Relaxed structures from a DFT study of HBr adsorbed on bare monoclinic HfO2(001)

They can include metastable forms and reference structures, such as a clean host or a free molecule. Learned potentials proposed many of the starting structures, and made any amorphous part.

A slab (1 Br, 1 H, 32 Hf and 64 O atoms), relaxed in r2SCAN+rVV10 with the first 24 atoms held:
98
Lattice="10.179 0 0 0 10.3684 0 0 0 27" pbc="T T F"
O 4.043 3.686 5
O 9.132 3.686 5
O 4.043 8.87 5
O 9.132 8.87 5
O 1.29 1.035 5.263
O 6.38 1.035 5.263
O 1.29 6.219 5.263
O 6.38 6.219 5.263
Hf 2.806 4.949 5.895
Hf 7.896 4.949 5.895
Hf 2.806 10.133 5.895
Hf 7.896 10.133 5.895
Hf 0.106 2.399 6.099
Hf 5.196 2.399 6.099
Hf 0.106 7.583 6.099
Hf 5.196 7.583 6.099
O 1.55 3.67 6.667
O 6.64 3.67 6.667
O 1.55 8.854 6.667
O 6.64 8.854 6.667
O 3.633 1.3 6.998
O 8.723 1.3 6.998
O 3.633 6.484 6.998
O 8.723 6.484 6.998
O 3.927 3.963 7.601
O 9.02 3.97 7.567
O 9.016 9.143 7.586
O 3.925 9.159 7.597
O 0.876 1.596 7.974
O 5.964 1.593 7.988
O 0.875 6.786 7.986
O 5.964 6.774 8
Hf 2.466 2.804 8.474
Hf 7.569 2.801 8.453
Hf 2.468 7.992 8.47
Hf 7.553 8 8.473
Hf 9.854 0.219 8.811
Hf 4.732 0.25 8.824
Hf 4.754 5.405 8.836
Hf 9.83 5.42 8.809
O 6.298 4.124 9.327
O 1.252 4.199 9.273
O 1.236 9.336 9.307
O 6.302 9.363 9.3
O 3.18 1.295 9.708
O 8.299 1.302 9.707
O 3.198 6.492 9.737
O 8.269 6.492 9.731
O 8.698 3.855 10.114
O 3.612 3.858 10.226
O 3.588 9.028 10.211
O 8.653 9.024 10.187
O 0.502 1.011 10.6
O 5.556 1.043 10.69
O 0.444 6.191 10.659
O 5.535 6.164 10.69
Hf 7.158 4.918 11.112
Hf 2.053 4.964 11.099
Hf 7.119 10.11 11.097
Hf 2.071 10.168 11.116
Hf 9.467 2.404 11.393
Hf 4.402 2.46 11.543
Hf 4.305 7.55 11.476
Hf 9.366 7.532 11.491
O 0.913 3.53 11.865
O 5.863 8.773 11.947
O 0.686 8.913 11.968
O 5.956 3.662 12.119
O 2.928 1.286 12.329
O 7.948 1.258 12.297
O 7.873 6.369 12.366
O 2.727 6.509 12.353
O 8.43 3.825 12.715
O 3.15 3.991 12.945
O 3.09 9.141 12.895
O 8.19 9.059 12.861
O 0.167 1.533 13.217
O 0.03 6.773 13.298
O 5.262 1.651 13.429
O 5.121 6.703 13.389
Hf 7.049 2.537 13.742
Hf 1.612 2.81 13.809
Hf 1.468 8.069 13.786
Hf 9.208 0.104 13.941
Hf 6.615 8.001 13.86
Hf 3.963 0.281 14.036
Hf 8.94 5.376 14.076
Hf 3.641 5.65 14.108
O 0.448 4.224 14.565
O 5.425 9.361 14.679
O 0.409 9.362 14.794
O 7.931 1.191 14.913
O 2.657 1.444 14.921
O 7.829 6.856 14.931
O 7.466 4.113 15.027
O 2.528 6.919 15.003
H 6.887 4.44 15.728
Br 4.433 4.17 16.055

A slab (1 Br, 1 H, 32 Hf and 64 O atoms), relaxed in r2SCAN+rVV10 with the first 24 atoms held:
98
Lattice="10.179 0 0 0 10.3684 0 0 0 27" pbc="T T F"
O 4.043 3.686 5
O 9.132 3.686 5
O 4.043 8.87 5
O 9.132 8.87 5
O 1.29 1.035 5.263
O 6.38 1.035 5.263
O 1.29 6.219 5.263
O 6.38 6.219 5.263
Hf 2.806 4.949 5.895
Hf 7.896 4.949 5.895
Hf 2.806 10.133 5.895
Hf 7.896 10.133 5.895
Hf 0.106 2.399 6.099
Hf 5.196 2.399 6.099
Hf 0.106 7.583 6.099
Hf 5.196 7.583 6.099
O 1.55 3.67 6.667
O 6.64 3.67 6.667
O 1.55 8.854 6.667
O 6.64 8.854 6.667
O 3.633 1.3 6.998
O 8.723 1.3 6.998
O 3.633 6.484 6.998
O 8.723 6.484 6.998
O 3.925 3.966 7.592
O 9.015 3.969 7.592
O 9.018 9.149 7.586
O 3.922 9.151 7.595
O 0.876 1.596 7.987
O 5.963 1.602 7.985
O 0.875 6.781 7.983
O 5.963 6.781 7.988
Hf 2.462 2.818 8.475
Hf 7.554 2.815 8.469
Hf 2.461 7.997 8.473
Hf 7.558 7.995 8.465
Hf 4.747 0.239 8.814
Hf 9.835 0.234 8.817
Hf 4.746 5.417 8.821
Hf 9.833 5.425 8.818
O 1.223 4.179 9.29
O 6.317 4.17 9.298
O 1.217 9.343 9.307
O 6.329 9.371 9.274
O 3.188 1.307 9.727
O 8.289 1.32 9.725
O 3.192 6.497 9.731
O 8.287 6.503 9.721
O 3.578 3.846 10.198
O 8.672 3.863 10.199
O 3.585 9.035 10.207
O 8.689 9.044 10.189
O 0.463 1.011 10.649
O 5.551 1.005 10.649
O 0.479 6.216 10.649
O 5.545 6.185 10.651
Hf 2.051 4.959 11.113
Hf 7.131 4.953 11.115
Hf 2.061 10.149 11.111
Hf 7.125 10.118 11.1
Hf 4.303 2.351 11.486
Hf 9.41 2.383 11.456
Hf 4.306 7.548 11.476
Hf 9.437 7.583 11.469
O 0.8 3.617 11.943
O 5.926 8.725 11.895
O 5.847 3.652 11.978
O 0.835 8.816 12.012
O 7.892 1.26 12.34
O 7.981 6.419 12.325
O 2.831 1.209 12.353
O 2.881 6.374 12.378
O 8.25 9.091 12.845
O 3.162 3.836 12.87
O 8.232 3.896 12.898
O 3.17 9.076 12.935
O 0.097 1.54 13.278
O 5.202 1.528 13.291
O 5.247 6.7 13.29
O 0.181 6.752 13.322
Hf 6.7 2.742 13.802
Hf 1.558 2.802 13.829
Hf 6.732 7.964 13.784
Hf 4.124 5.248 13.943
Hf 1.539 8.126 13.891
Hf 8.973 0.28 14.011
Hf 9.087 5.428 14.017
Hf 3.963 0.206 14.137
O 0.211 9.351 14.632
O 5.684 9.416 14.569
O 5.549 4.119 14.704
O 0.371 4.159 14.685
O 2.782 1.661 14.902
O 7.854 6.672 14.923
O 7.803 1.546 14.969
O 2.717 6.31 14.997
H 2.808 6.552 15.928
Br 2.887 9.102 16.186

A slab (1 Br, 1 H, 32 Hf and 64 O atoms), relaxed in r2SCAN+rVV10 with the first 24 atoms held:
98
Lattice="10.179 0 0 0 10.3684 0 0 0 27" pbc="T T F"
O 4.043 3.686 5
O 9.132 3.686 5
O 4.043 8.87 5
O 9.132 8.87 5
O 1.29 1.035 5.263
O 6.38 1.035 5.263
O 1.29 6.219 5.263
O 6.38 6.219 5.263
Hf 2.806 4.949 5.895
Hf 7.896 4.949 5.895
Hf 2.806 10.133 5.895
Hf 7.896 10.133 5.895
Hf 0.106 2.399 6.099
Hf 5.196 2.399 6.099
Hf 0.106 7.583 6.099
Hf 5.196 7.583 6.099
O 1.55 3.67 6.667
O 6.64 3.67 6.667
O 1.55 8.854 6.667
O 6.64 8.854 6.667
O 3.633 1.3 6.998
O 8.723 1.3 6.998
O 3.633 6.484 6.998
O 8.723 6.484 6.998
O 3.931 3.966 7.585
O 9.01 3.97 7.601
O 9.016 9.148 7.59
O 3.926 9.154 7.589
O 0.875 1.601 7.986
O 5.96 1.605 7.984
O 0.865 6.791 7.998
O 5.965 6.781 7.989
Hf 2.473 2.809 8.466
Hf 7.546 2.82 8.476
Hf 2.464 8.001 8.464
Hf 7.555 7.999 8.475
Hf 4.74 0.244 8.816
Hf 9.84 0.232 8.81
Hf 4.747 5.416 8.818
Hf 9.832 5.422 8.829
O 1.244 4.191 9.269
O 6.311 4.172 9.311
O 1.235 9.361 9.289
O 6.318 9.367 9.279
O 3.195 1.316 9.72
O 8.286 1.31 9.71
O 3.192 6.505 9.726
O 8.27 6.494 9.747
O 3.613 3.863 10.187
O 8.671 3.862 10.217
O 3.579 9.043 10.195
O 8.673 9.021 10.202
O 0.459 0.989 10.647
O 5.569 1.031 10.642
O 0.433 6.16 10.685
O 5.541 6.197 10.658
Hf 2.047 4.931 11.1
Hf 7.145 4.982 11.131
Hf 2.039 10.13 11.112
Hf 7.152 10.15 11.087
Hf 4.383 2.42 11.48
Hf 9.416 2.369 11.458
Hf 4.276 7.547 11.451
Hf 9.38 7.531 11.513
O 0.866 3.53 11.887
O 0.794 8.772 11.943
O 5.857 8.816 11.924
O 5.973 3.618 12.014
O 7.974 1.208 12.312
O 2.881 1.253 12.328
O 2.803 6.416 12.339
O 7.881 6.418 12.411
O 3.194 3.892 12.849
O 3.13 9.094 12.904
O 8.215 9.075 12.88
O 8.329 3.865 12.968
O 0.132 1.547 13.293
O 5.255 1.587 13.311
O 0.078 6.73 13.346
O 5.169 6.736 13.284
Hf 1.705 2.696 13.743
Hf 6.602 8.05 13.73
Hf 1.538 8.01 13.84
Hf 4.01 0.245 14.002
Hf 9.034 0.239 14.008
Hf 6.679 2.885 13.963
Hf 3.879 5.461 14.036
Hf 9.211 5.236 14.149
O 0.688 4.206 14.549
O 5.322 4.185 14.678
O 5.479 9.341 14.668
O 0.36 9.358 14.682
O 2.775 1.446 14.935
O 7.714 1.36 14.902
O 2.693 6.763 14.952
O 7.887 6.907 14.984
H 7.673 6.726 15.907
Br 8.119 4.148 16.278

A slab (1 Br, 1 H, 32 Hf and 64 O atoms), relaxed in r2SCAN+rVV10 with the first 24 atoms held:
98
Lattice="10.179 0 0 0 10.3684 0 0 0 27" pbc="T T F"
O 4.043 3.686 5
O 9.132 3.686 5
O 4.043 8.87 5
O 9.132 8.87 5
O 1.29 1.035 5.263
O 6.38 1.035 5.263
O 1.29 6.219 5.263
O 6.38 6.219 5.263
Hf 2.806 4.949 5.895
Hf 7.896 4.949 5.895
Hf 2.806 10.133 5.895
Hf 7.896 10.133 5.895
Hf 0.106 2.399 6.099
Hf 5.196 2.399 6.099
Hf 0.106 7.583 6.099
Hf 5.196 7.583 6.099
O 1.55 3.67 6.667
O 6.64 3.67 6.667
O 1.55 8.854 6.667
O 6.64 8.854 6.667
O 3.633 1.3 6.998
O 8.723 1.3 6.998
O 3.633 6.484 6.998
O 8.723 6.484 6.998
O 3.918 3.97 7.609
O 9.009 3.967 7.596
O 3.928 9.149 7.592
O 9.009 9.142 7.604
O 0.882 1.595 7.976
O 5.962 1.605 7.98
O 0.884 6.771 7.979
O 5.967 6.786 7.98
Hf 2.452 2.821 8.48
Hf 7.54 2.826 8.472
Hf 2.471 7.991 8.468
Hf 7.537 8.014 8.491
Hf 4.736 0.247 8.817
Hf 9.844 0.234 8.802
Hf 4.749 5.431 8.82
Hf 9.822 5.432 8.813
O 1.195 4.152 9.32
O 6.306 4.175 9.317
O 1.229 9.348 9.283
O 6.325 9.39 9.305
O 3.177 1.325 9.731
O 8.307 1.327 9.688
O 3.207 6.505 9.722
O 8.304 6.53 9.728
O 3.552 3.861 10.242
O 8.658 3.881 10.215
O 3.604 9.055 10.204
O 8.681 9.08 10.256
O 0.466 1.001 10.637
O 5.533 1.042 10.627
O 0.474 6.2 10.636
O 5.596 6.239 10.616
Hf 2.015 4.94 11.132
Hf 7.113 4.959 11.147
Hf 2.041 10.126 11.104
Hf 7.143 10.215 11.13
Hf 9.387 2.363 11.43
Hf 4.285 2.361 11.496
Hf 4.364 7.573 11.469
Hf 9.454 7.586 11.468
O 0.906 8.722 11.946
O 0.786 3.593 12.021
O 5.81 3.669 11.98
O 5.948 8.84 11.978
O 7.793 1.439 12.215
O 2.918 6.357 12.318
O 2.866 1.141 12.385
O 7.945 6.486 12.353
O 8.213 3.955 12.923
O 3.268 8.959 12.919
O 3.102 3.805 13.03
O 8.332 9.2 13.078
O 0.097 1.476 13.239
O 5.234 1.481 13.248
O 5.308 6.709 13.246
O 0.166 6.675 13.252
Hf 6.747 2.703 13.789
Hf 1.736 7.802 13.806
Hf 6.753 8.013 13.821
Hf 1.429 2.85 13.892
Hf 4.091 0.109 13.99
Hf 4.128 5.318 13.999
Hf 9.01 5.486 14.036
Hf 9.316 0.193 14.352
O 5.587 4.094 14.695
O 0.334 4.242 14.67
O 0.677 9.192 14.695
O 5.505 9.306 14.717
O 7.768 1.374 14.857
O 2.866 6.52 14.926
O 2.881 1.447 15.022
O 7.845 6.768 14.975
H 2.404 1.244 15.851
Br 0.246 1.489 16.474

A slab (1 Br, 1 H, 32 Hf and 64 O atoms), relaxed in r2SCAN+rVV10 with the first 24 atoms held:
98
Lattice="10.179 0 0 0 10.3684 0 0 0 27" pbc="T T F"
O 4.043 3.686 5
O 9.132 3.686 5
O 4.043 8.87 5
O 9.132 8.87 5
O 1.29 1.035 5.263
O 6.38 1.035 5.263
O 1.29 6.219 5.263
O 6.38 6.219 5.263
Hf 2.806 4.949 5.895
Hf 7.896 4.949 5.895
Hf 2.806 10.133 5.895
Hf 7.896 10.133 5.895
Hf 0.106 2.399 6.099
Hf 5.196 2.399 6.099
Hf 0.106 7.583 6.099
Hf 5.196 7.583 6.099
O 1.55 3.67 6.667
O 6.64 3.67 6.667
O 1.55 8.854 6.667
O 6.64 8.854 6.667
O 3.633 1.3 6.998
O 8.723 1.3 6.998
O 3.633 6.484 6.998
O 8.723 6.484 6.998
O 3.926 3.97 7.589
O 9.016 3.963 7.59
O 3.931 9.15 7.585
O 9.01 9.154 7.601
O 0.866 1.607 7.998
O 5.965 1.597 7.989
O 0.875 6.785 7.986
O 5.96 6.789 7.984
Hf 2.464 2.816 8.464
Hf 7.555 2.814 8.475
Hf 2.473 7.993 8.466
Hf 7.546 8.004 8.476
Hf 4.747 0.231 8.818
Hf 9.832 0.238 8.829
Hf 4.74 5.428 8.816
Hf 9.84 5.416 8.81
O 1.235 4.177 9.289
O 6.318 4.183 9.279
O 1.244 9.375 9.269
O 6.311 9.356 9.311
O 3.192 1.321 9.726
O 8.27 1.31 9.747
O 3.195 6.5 9.72
O 8.286 6.495 9.71
O 8.674 3.836 10.201
O 3.58 3.859 10.195
O 3.613 9.048 10.186
O 8.671 9.046 10.216
O 0.459 6.173 10.647
O 5.57 6.215 10.641
O 0.434 0.976 10.684
O 5.542 1.013 10.658
Hf 2.039 4.946 11.112
Hf 7.152 4.965 11.087
Hf 2.047 10.116 11.1
Hf 7.145 10.166 11.132
Hf 9.381 2.347 11.513
Hf 4.276 2.363 11.451
Hf 4.383 7.603 11.479
Hf 9.415 7.553 11.457
O 0.794 3.588 11.943
O 5.857 3.631 11.924
O 0.865 8.714 11.886
O 5.973 8.802 12.013
O 2.804 1.232 12.339
O 2.88 6.438 12.328
O 7.974 6.391 12.311
O 7.884 1.231 12.412
O 3.193 9.077 12.849
O 3.13 3.911 12.904
O 8.215 3.89 12.881
O 8.329 9.047 12.966
O 0.079 1.546 13.345
O 5.17 1.551 13.284
O 0.132 6.732 13.293
O 5.254 6.771 13.31
Hf 6.601 2.868 13.732
Hf 1.704 7.882 13.743
Hf 1.539 2.825 13.841
Hf 3.88 0.276 14.036
Hf 4.008 5.43 14.002
Hf 9.034 5.422 14.008
Hf 6.679 8.069 13.962
Hf 9.208 0.053 14.147
O 0.686 9.391 14.547
O 0.361 4.174 14.682
O 5.477 4.157 14.669
O 5.322 9.367 14.678
O 7.714 6.544 14.901
O 2.773 6.633 14.935
O 2.694 1.578 14.952
O 7.889 1.726 14.983
H 7.681 1.55 15.909
Br 8.123 9.335 16.279

A slab (1 Br, 1 H, 32 Hf and 64 O atoms), relaxed in r2SCAN+rVV10 with the first 24 atoms held:
98
Lattice="10.179 0 0 0 10.3684 0 0 0 27" pbc="T T F"
O 4.043 3.686 5
O 9.132 3.686 5
O 4.043 8.87 5
O 9.132 8.87 5
O 1.29 1.035 5.263
O 6.38 1.035 5.263
O 1.29 6.219 5.263
O 6.38 6.219 5.263
Hf 2.806 4.949 5.895
Hf 7.896 4.949 5.895
Hf 2.806 10.133 5.895
Hf 7.896 10.133 5.895
Hf 0.106 2.399 6.099
Hf 5.196 2.399 6.099
Hf 0.106 7.583 6.099
Hf 5.196 7.583 6.099
O 1.55 3.67 6.667
O 6.64 3.67 6.667
O 1.55 8.854 6.667
O 6.64 8.854 6.667
O 3.633 1.3 6.998
O 8.723 1.3 6.998
O 3.633 6.484 6.998
O 8.723 6.484 6.998
O 3.921 3.97 7.601
O 9.021 3.966 7.585
O 3.926 9.148 7.59
O 9.015 9.154 7.589
O 0.871 1.605 7.984
O 5.964 1.601 7.986
O 0.876 6.781 7.99
O 5.955 6.791 7.998
Hf 2.457 2.82 8.476
Hf 7.562 2.809 8.466
Hf 2.465 7.999 8.475
Hf 7.553 8.001 8.465
Hf 4.75 0.232 8.81
Hf 9.83 0.244 8.816
Hf 4.742 5.422 8.83
Hf 9.837 5.415 8.819
O 1.222 4.172 9.312
O 6.334 4.191 9.27
O 1.228 9.367 9.28
O 6.324 9.361 9.289
O 3.196 1.311 9.71
O 8.284 1.316 9.72
O 3.18 6.494 9.747
O 8.281 6.505 9.727
O 3.582 3.862 10.217
O 8.703 3.863 10.187
O 3.584 9.02 10.202
O 8.669 9.043 10.196
O 0.48 1.031 10.642
O 5.549 0.989 10.647
O 0.452 6.197 10.659
O 5.523 6.16 10.685
Hf 7.136 4.932 11.1
Hf 2.055 4.982 11.132
Hf 2.062 10.15 11.087
Hf 7.128 10.13 11.112
Hf 4.326 2.369 11.458
Hf 9.473 2.419 11.48
Hf 4.291 7.531 11.514
Hf 9.366 7.548 11.452
O 5.955 3.53 11.887
O 0.767 8.816 11.925
O 5.883 8.772 11.943
O 0.884 3.618 12.015
O 2.885 1.208 12.312
O 7.97 1.253 12.328
O 7.893 6.416 12.339
O 2.793 6.417 12.412
O 8.283 3.892 12.85
O 3.126 9.075 12.881
O 8.219 9.094 12.905
O 3.239 3.864 12.968
O 5.221 1.547 13.294
O 0.165 1.587 13.311
O 0.08 6.735 13.286
O 5.168 6.73 13.346
Hf 6.794 2.697 13.744
Hf 1.512 8.051 13.732
Hf 6.628 8.01 13.841
Hf 3.945 0.238 14.008
Hf 9.099 0.245 14.002
Hf 1.589 2.885 13.963
Hf 8.968 5.46 14.036
Hf 4.12 5.236 14.149
O 5.776 4.206 14.549
O 0.232 4.184 14.678
O 0.389 9.341 14.669
O 5.45 9.358 14.683
O 2.625 1.359 14.902
O 7.864 1.446 14.935
O 7.783 6.763 14.952
O 2.799 6.911 14.985
H 2.587 6.73 15.909
Br 3.028 4.148 16.278

A slab (1 Br, 1 H, 32 Hf and 64 O atoms), relaxed in r2SCAN+rVV10 with the first 24 atoms held:
98
Lattice="10.179 0 0 0 10.3684 0 0 0 27" pbc="T T F"
O 4.043 3.686 5
O 9.132 3.686 5
O 4.043 8.87 5
O 9.132 8.87 5
O 1.29 1.035 5.263
O 6.38 1.035 5.263
O 1.29 6.219 5.263
O 6.38 6.219 5.263
Hf 2.806 4.949 5.895
Hf 7.896 4.949 5.895
Hf 2.806 10.133 5.895
Hf 7.896 10.133 5.895
Hf 0.106 2.399 6.099
Hf 5.196 2.399 6.099
Hf 0.106 7.583 6.099
Hf 5.196 7.583 6.099
O 1.55 3.67 6.667
O 6.64 3.67 6.667
O 1.55 8.854 6.667
O 6.64 8.854 6.667
O 3.633 1.3 6.998
O 8.723 1.3 6.998
O 3.633 6.484 6.998
O 8.723 6.484 6.998
O 3.922 3.967 7.596
O 9.018 3.965 7.586
O 3.925 9.15 7.592
O 9.015 9.154 7.592
O 0.875 1.598 7.983
O 5.963 1.597 7.988
O 0.876 6.78 7.987
O 5.963 6.787 7.986
Hf 2.461 2.813 8.473
Hf 7.558 2.81 8.465
Hf 2.462 8.003 8.475
Hf 7.554 7.999 8.469
Hf 4.746 0.233 8.82
Hf 9.833 0.241 8.818
Hf 4.747 5.424 8.815
Hf 9.835 5.418 8.818
O 1.217 4.159 9.308
O 6.329 4.187 9.275
O 1.223 9.364 9.29
O 6.318 9.355 9.298
O 3.192 1.313 9.731
O 8.287 1.319 9.722
O 3.188 6.491 9.728
O 8.289 6.505 9.725
O 3.585 3.852 10.208
O 8.69 3.86 10.19
O 3.579 9.03 10.198
O 8.672 9.048 10.199
O 0.464 6.196 10.649
O 0.479 1.033 10.65
O 5.545 1.001 10.651
O 5.551 6.189 10.65
Hf 7.125 4.934 11.101
Hf 2.061 4.966 11.112
Hf 2.051 10.143 11.113
Hf 7.131 10.138 11.116
Hf 4.307 2.364 11.476
Hf 9.438 2.4 11.471
Hf 4.303 7.536 11.486
Hf 9.41 7.568 11.457
O 5.927 3.542 11.896
O 0.8 8.802 11.943
O 0.834 3.635 12.015
O 5.848 8.837 11.977
O 7.982 1.236 12.326
O 7.892 6.445 12.341
O 2.882 1.189 12.377
O 2.831 6.395 12.354
O 8.251 3.908 12.846
O 3.169 3.893 12.938
O 3.163 9.021 12.87
O 8.233 9.082 12.898
O 5.248 1.516 13.29
O 0.182 1.572 13.323
O 0.097 6.725 13.278
O 5.203 6.713 13.292
Hf 6.733 2.781 13.785
Hf 6.699 7.929 13.803
Hf 1.56 7.987 13.829
Hf 4.122 0.067 13.943
Hf 1.537 2.947 13.894
Hf 9.089 0.245 14.017
Hf 8.971 5.466 14.012
Hf 3.964 5.391 14.138
O 0.21 4.171 14.636
O 5.685 4.233 14.569
O 0.373 9.345 14.685
O 5.547 9.305 14.704
O 7.855 1.488 14.924
O 2.784 6.848 14.902
O 2.718 1.131 14.998
O 7.803 6.734 14.97
H 2.821 1.376 15.927
Br 2.889 3.921 16.188

A slab (32 Hf and 64 O atoms), relaxed in r2SCAN+rVV10 with the first 24 atoms held:
96
Lattice="10.179 0 0 0 10.3684 0 0 0 27" pbc="T T F"
O 4.043 3.686 5
O 9.132 3.686 5
O 4.043 8.87 5
O 9.132 8.87 5
O 1.29 1.035 5.263
O 6.38 1.035 5.263
O 1.29 6.219 5.263
O 6.38 6.219 5.263
Hf 2.806 4.949 5.895
Hf 7.896 4.949 5.895
Hf 2.806 10.133 5.895
Hf 7.896 10.133 5.895
Hf 0.106 2.399 6.099
Hf 5.196 2.399 6.099
Hf 0.106 7.583 6.099
Hf 5.196 7.583 6.099
O 1.55 3.67 6.667
O 6.64 3.67 6.667
O 1.55 8.854 6.667
O 6.64 8.854 6.667
O 3.633 1.3 6.998
O 8.723 1.3 6.998
O 3.633 6.484 6.998
O 8.723 6.484 6.998
O 3.924 3.963 7.618
O 9.021 3.97 7.551
O 9.017 9.14 7.588
O 3.924 9.162 7.6
O 0.881 1.589 7.971
O 5.964 1.594 7.986
O 0.875 6.782 7.981
O 5.962 6.778 8.001
Hf 7.573 2.799 8.448
Hf 2.469 2.791 8.475
Hf 2.466 7.992 8.467
Hf 7.551 8.005 8.482
Hf 9.864 0.21 8.814
Hf 4.736 0.253 8.829
Hf 4.761 5.409 8.846
Hf 9.806 5.428 8.791
O 6.306 4.131 9.317
O 1.239 4.197 9.26
O 1.238 9.323 9.318
O 6.307 9.368 9.298
O 3.191 1.302 9.712
O 8.309 1.296 9.699
O 3.194 6.501 9.738
O 8.255 6.482 9.737
O 8.717 3.848 10.08
O 3.592 9.04 10.218
O 8.661 9.011 10.193
O 3.601 3.866 10.278
O 0.521 1.007 10.595
O 0.431 6.2 10.644
O 5.572 1.05 10.687
O 5.541 6.18 10.687
Hf 2.008 4.971 11.04
Hf 7.182 4.916 11.106
Hf 2.062 10.147 11.142
Hf 7.15 10.129 11.095
Hf 9.482 2.408 11.388
Hf 9.345 7.513 11.537
Hf 4.34 7.582 11.465
Hf 4.417 2.435 11.565
O 0.974 3.53 11.898
O 5.861 8.807 11.938
O 0.686 8.881 11.993
O 5.955 3.669 12.082
O 2.947 1.241 12.337
O 7.994 1.249 12.279
O 7.824 6.378 12.395
O 2.766 6.451 12.355
O 8.468 3.838 12.634
O 3.07 9.103 12.932
O 8.187 9.072 12.853
O 0.196 1.505 13.194
O 3.212 3.913 13.189
O 0.002 6.746 13.32
O 5.14 6.739 13.385
O 5.244 1.69 13.456
Hf 7.063 2.627 13.748
Hf 1.408 8.055 13.828
Hf 9.185 0.134 13.941
Hf 1.547 2.822 13.872
Hf 6.622 8.052 13.87
Hf 3.947 0.307 14.046
Hf 3.632 5.698 13.994
Hf 8.78 5.335 14.171
O 0.33 4.171 14.63
O 5.412 9.399 14.687
O 0.386 9.37 14.813
O 7.964 1.251 14.913
O 7.241 4.206 14.854
O 2.663 1.493 14.962
O 2.507 6.836 15.017
O 7.83 6.967 14.961
